Relaxed structures from a DFT study of the reaction InCH3(g) → InCH3* (adsorption of a growth species) on clean GaP(001)-2×4 with mixed dimers

They can include metastable forms, forms that only their symmetry keeps from distorting, and reference structures, such as a clean host or a free molecule. Many lattices were held, and may come from another functional. Learned potentials proposed many of the starting structures, and made any amorphous part.

A slab (1 C, 50 Ga, 27 H, 1 In and 50 P atoms), relaxed in r2SCAN+rVV10 with the first 56 atoms held:
129
Lattice="15.3776 0 0 0 15.3776 0 0 0 27.5" pbc="T T F"
H 0.835 0 6
H 3.01 0 6
H 6.854 0 6
H 8.524 0 6
H 10.698 0 6
H 14.543 0 6
H 3.01 3.844 6
H 4.679 3.844 6
H 6.854 3.844 6
H 10.698 3.844 6
H 12.368 3.844 6
H 14.543 3.844 6
H 0.835 7.689 6
H 3.01 7.689 6
H 6.854 7.689 6
H 8.524 7.689 6
H 10.698 7.689 6
H 14.543 7.689 6
H 3.01 11.533 6
H 4.679 11.533 6
H 6.854 11.533 6
H 10.698 11.533 6
H 12.368 11.533 6
H 14.543 11.533 6
P 1.922 0 6.929
P 5.767 0 6.929
P 9.611 0 6.929
P 13.455 0 6.929
P 1.922 3.844 6.929
P 5.767 3.844 6.929
P 9.611 3.844 6.929
P 13.455 3.844 6.929
P 1.922 7.689 6.929
P 5.767 7.689 6.929
P 9.611 7.689 6.929
P 13.455 7.689 6.929
P 1.922 11.533 6.929
P 5.767 11.533 6.929
P 9.611 11.533 6.929
P 13.455 11.533 6.929
Ga 1.922 1.922 8.288
Ga 5.767 1.922 8.288
Ga 9.611 1.922 8.288
Ga 13.455 1.922 8.288
Ga 1.922 5.767 8.288
Ga 5.767 5.767 8.288
Ga 9.611 5.767 8.288
Ga 13.455 5.767 8.288
Ga 1.922 9.611 8.288
Ga 5.767 9.611 8.288
Ga 9.611 9.611 8.288
Ga 13.455 9.611 8.288
Ga 1.922 13.455 8.288
Ga 5.767 13.455 8.288
Ga 9.611 13.455 8.288
Ga 13.455 13.455 8.288
P 3.849 1.918 9.622
P 11.557 1.913 9.615
P 7.707 1.977 9.631
P 7.706 5.725 9.605
P 3.851 5.774 9.628
P 11.561 5.78 9.627
P 3.85 9.604 9.619
P 11.558 9.596 9.617
P 7.706 9.661 9.629
P 7.705 13.415 9.605
P 3.851 13.462 9.628
P 11.56 13.466 9.627
P 0.025 1.946 9.721
P 0.022 5.744 9.738
P 0.021 9.642 9.734
P 0.022 13.424 9.739
Ga 3.91 0.007 10.948
Ga 11.663 0.01 10.949
Ga 3.911 7.696 10.949
Ga 7.745 7.68 10.899
Ga 7.74 15.372 10.895
Ga 3.916 3.841 11
Ga 11.501 3.844 10.98
Ga 7.77 3.872 11.032
Ga 11.67 7.692 10.961
Ga 3.915 11.525 10.998
Ga 11.527 11.522 10.984
Ga 7.768 11.557 11.026
Ga 0.049 0.004 11.121
Ga 0.042 7.699 11.138
Ga 0.083 3.833 11.168
Ga 0.081 11.53 11.196
P 5.839 7.64 12.231
P 9.692 7.644 12.191
P 5.836 15.332 12.231
P 9.689 15.337 12.194
P 5.859 3.882 12.378
P 9.637 3.891 12.426
P 5.86 11.568 12.374
P 9.632 11.57 12.407
P 2.061 0.043 12.506
P 13.463 0.028 12.548
P 13.388 3.809 12.454
P 2.065 7.731 12.512
P 13.444 7.73 12.541
P 13.398 11.506 12.52
P 2.077 3.831 12.585
P 2.087 11.509 12.579
Ga 3.14 5.812 13.406
Ga 3.112 13.491 13.403
Ga 12.387 13.473 13.396
Ga 12.263 1.892 13.537
Ga 3.271 9.592 13.543
Ga 12.258 9.596 13.535
Ga 9.539 1.843 13.603
Ga 3.244 1.905 13.551
Ga 5.935 1.854 13.611
Ga 5.965 9.541 13.609
Ga 9.581 9.526 13.607
Ga 12.523 5.848 13.676
Ga 5.656 5.823 13.823
Ga 9.952 5.847 13.8
Ga 5.621 13.508 13.813
Ga 9.882 13.526 13.804
Ga 7.81 6.781 14.73
Ga 7.75 14.474 14.73
H 0.161 2.127 14.849
P 7.746 1.441 15.115
In 14.297 4.563 15.101
P 7.771 9.129 15.112
C 0.076 2.808 15.7
H 1.071 3.136 16.009
H 14.968 2.301 16.538
